Relaxed crystal structures

InGaAl2O6 (Cm), relaxed in r2SCAN:
{"group": "Cm", "cell": {"a": 12.319, "b": 3.059, "c": 5.886, "beta": 103.3}, "sites": [["Al", "2a", 0.0905, 0, 0.7946], ["Ga", "2a", 0.902, 0, 0.199], ["Al", "2a", 0.3517, 0, 0.6939], ["In", "2a", 0.6591, 0, 0.3245], ["O", "2a", 0.1689, 0, 0.0844], ["O", "2a", 0.8491, 0, 0.8822], ["O", "2a", 0.1832, 0, 0.5984], ["O", "2a", 0.8386, 0, 0.459], ["O", "2a", 0.4855, 0, 0.2519], ["O", "2a", 0.5118, 0, 0.7466]]}

InGaAl2O6 (Pna21), relaxed in r2SCAN:
{"group": "Pna2_1", "cell": {"a": 5.056, "b": 8.624, "c": 9.477}, "sites": [["Al", "4a", 0.6753, 0.8369, 0], ["Al", "4a", 0.1845, 0.348, 0.7662], ["Ga", "4a", 0.8562, 0.6492, 0.7032], ["In", "4a", 0.6572, 0.4553, 0.9809], ["O", "4a", 0.3476, 0.8298, 0.8962], ["O", "4a", 0.0195, 0.4777, 0.6278], ["O", "4a", 0.5259, 0.6793, 0.636], ["O", "4a", 0.5027, 0.6778, 0.1115], ["O", "4a", 0.8652, 0.309, 0.8486], ["O", "4a", 0.2966, 0.506, 0.8834]]}

ScInGaAlO6 (Pna21), no spin, relaxed in r2SCAN:
{"group": "Pna2_1", "cell": {"a": 5.165, "b": 8.911, "c": 9.761}, "sites": [["Al", "4a", 0.6817, 0.834, 0], ["Sc", "4a", 0.1888, 0.3532, 0.7734], ["Ga", "4a", 0.8407, 0.6534, 0.705], ["In", "4a", 0.6645, 0.4684, 0.9955], ["O", "4a", 0.3568, 0.8302, 0.8962], ["O", "4a", -0.0068, 0.4875, 0.6225], ["O", "4a", 0.5093, 0.6766, 0.6432], ["O", "4a", 0.5075, 0.6849, 0.108], ["O", "4a", 0.8457, 0.3256, 0.8618], ["O", "4a", 0.3174, 0.5167, 0.8953]]}
